Relaxed point defects in Au2IBr (Cmme)

Each is one defect in a periodic cell, named by the atoms that it adds and removes. Nearby atoms may have rearranged, and its site needn't be the most stable one. Unless it was free, the lattice is the bulk crystal's, which may come from another functional.

One interstitial H atom (Au24Br12HI12, charge +1), loosely relaxed in r2SCAN+rVV10:
49
Lattice="9.0012 -2.9501 0 0 11.8005 0 -3.0004 2.9501 13.3623" pbc="T T T"
Au 2.924 -0.006 0.005
Au 5.909 -0.047 0.029
Au 2.956 2.947 0.014
Au 5.96 2.923 0.005
Au 2.945 5.908 0.013
Au 5.942 5.919 0.005
Au 2.904 8.863 0.013
Au 5.866 8.894 0.032
I -0.08 1.482 2.161
I 5.922 1.454 2.178
I 2.949 4.428 2.18
I -0.069 7.381 2.164
I 5.927 7.395 2.178
I 2.919 10.341 2.19
Br 2.952 1.472 4.735
Br 0.021 4.417 4.665
Br 5.986 4.403 4.689
Br 2.985 7.373 4.707
Br -0.025 10.329 4.708
Br 5.963 10.331 4.686
Au 7.51 -1.484 6.614
Au -1.461 4.409 6.633
Au 1.512 4.427 6.647
Au 1.455 1.473 6.705
Au 4.489 1.472 6.668
Au 4.493 4.424 6.66
Au 7.484 4.419 6.656
Au 1.48 7.37 6.666
Au 4.493 7.371 6.666
Au 7.492 7.377 6.685
Au 1.479 10.315 6.673
Au 4.494 10.319 6.67
Br 6.043 1.458 8.595
Br 2.99 4.456 8.635
Br -0.027 7.381 8.631
Br 5.984 7.386 8.642
Br 2.984 10.295 8.636
Br -0.058 1.475 8.668
H 1.675 1.508 10.485
I 3.19 1.458 11.113
I -0.007 4.41 11.196
I 5.981 4.419 11.174
I 2.968 7.37 11.211
I -0.013 10.345 11.2
I 5.949 10.341 11.175
Au 5.951 2.96 13.355
Au 5.95 5.897 13.357
Au 5.926 8.858 13.355
Au 5.915 11.807 13.354

One interstitial H atom (Au24Br12HI12, charge -1), loosely relaxed in r2SCAN+rVV10:
49
Lattice="9.0012 -2.9501 0 0 11.8005 0 -3.0004 2.9501 13.3623" pbc="T T T"
Au 0.099 2.932 0.007
Au 0.079 5.882 0.034
Au 5.98 5.876 0.009
Au 5.97 8.847 0.016
Au -0.012 11.802 0.129
Au -0.036 8.766 0.175
I 6.28 1.442 2.027
I 3.121 4.439 2.089
I 3.037 10.282 2.114
I 0.135 1.524 2.235
I 6.052 7.36 2.191
I 0.08 7.254 2.313
Br 3.548 1.479 4.011
Br 6.021 10.379 4.548
Br 3.066 7.375 4.65
Br 6.013 4.353 4.702
Br 0.072 10.517 4.731
Br 0.124 4.22 4.786
Au 3.103 1.45 6.336
Au 4.427 10.401 6.463
Au 4.568 7.346 6.608
Au -1.443 7.383 6.624
Au 1.537 7.376 6.589
Au 4.508 4.32 6.661
Au -1.45 4.435 6.69
Au -1.443 10.366 6.679
Au 1.553 10.447 6.709
Au 7.299 10.37 6.671
Au 1.605 4.302 6.757
H 2.987 1.43 8.027
Au 1.286 1.449 8.188
Br 5.945 1.737 8.476
Br 6.011 7.253 8.612
Br 0.079 7.43 8.583
Br 3.154 10.137 8.595
Br 3.107 4.585 8.709
Br -0.97 13.325 9.013
I 2.99 1.393 11.127
I -0.026 4.386 11.14
I 2.939 7.401 11.137
I -0.035 10.341 11.094
I 6.043 4.415 11.199
I 5.737 10.261 11.412
Au 0.032 2.929 13.321
Au 3.077 2.896 13.269
Au 0.101 5.862 13.316
Au 3.093 5.889 13.267
Au 0.028 8.877 13.294
Au -0.035 11.773 13.304

One interstitial H atom (Au24Br12HI12, atomic moments summing to 0.7 μB), loosely relaxed in r2SCAN+rVV10:
49
Lattice="9.0012 -2.9501 0 0 11.8005 0 -3.0004 2.9501 13.3623" pbc="T T T"
Au 5.963 -0.001 0.045
Au 8.986 2.942 0.02
Au -0.007 2.974 0.04
Au 2.989 2.969 0.037
Au 5.989 5.886 0.01
Au 8.975 5.886 0.043
Au 2.99 5.875 0.056
Au 5.955 8.866 0.058
Au 8.978 8.858 0.06
I 2.873 10.344 2.112
I -0.066 1.504 2.226
I 5.916 1.514 2.191
I 2.959 4.409 2.243
I 5.941 7.348 2.196
I -0.024 7.351 2.209
Br 5.599 10.351 4.472
Br 0.062 10.219 4.647
Br 5.985 4.414 4.747
Br -0.016 4.516 4.654
Br 3.011 7.311 4.749
Br 2.892 1.524 4.782
Au 7.542 -1.476 6.162
Au 7.491 1.349 6.623
Au 4.462 10.332 6.632
Au -1.427 10.464 6.627
Au 1.156 1.464 6.657
Au 4.406 1.471 6.703
Au 1.433 4.404 6.672
Au 4.473 4.418 6.708
Au 7.488 4.436 6.699
Au 1.5 7.361 6.7
Au 4.56 7.383 6.68
Au 1.503 10.325 6.673
Br 6 1.385 8.596
Br 2.937 4.405 8.644
Br 6.085 7.475 8.62
Br -0.017 7.392 8.655
Br 3.01 10.339 8.652
Br 0.16 1.462 9.106
H 1.287 1.474 10.091
I 3.21 1.472 11.223
I 6.013 4.431 11.186
I -0.008 4.501 11.185
I 3.042 7.374 11.17
I 0.029 10.243 11.211
I 5.972 10.321 11.241
Au -0.035 2.969 13.313
Au -0.035 11.785 13.333
Au 2.99 5.907 13.36
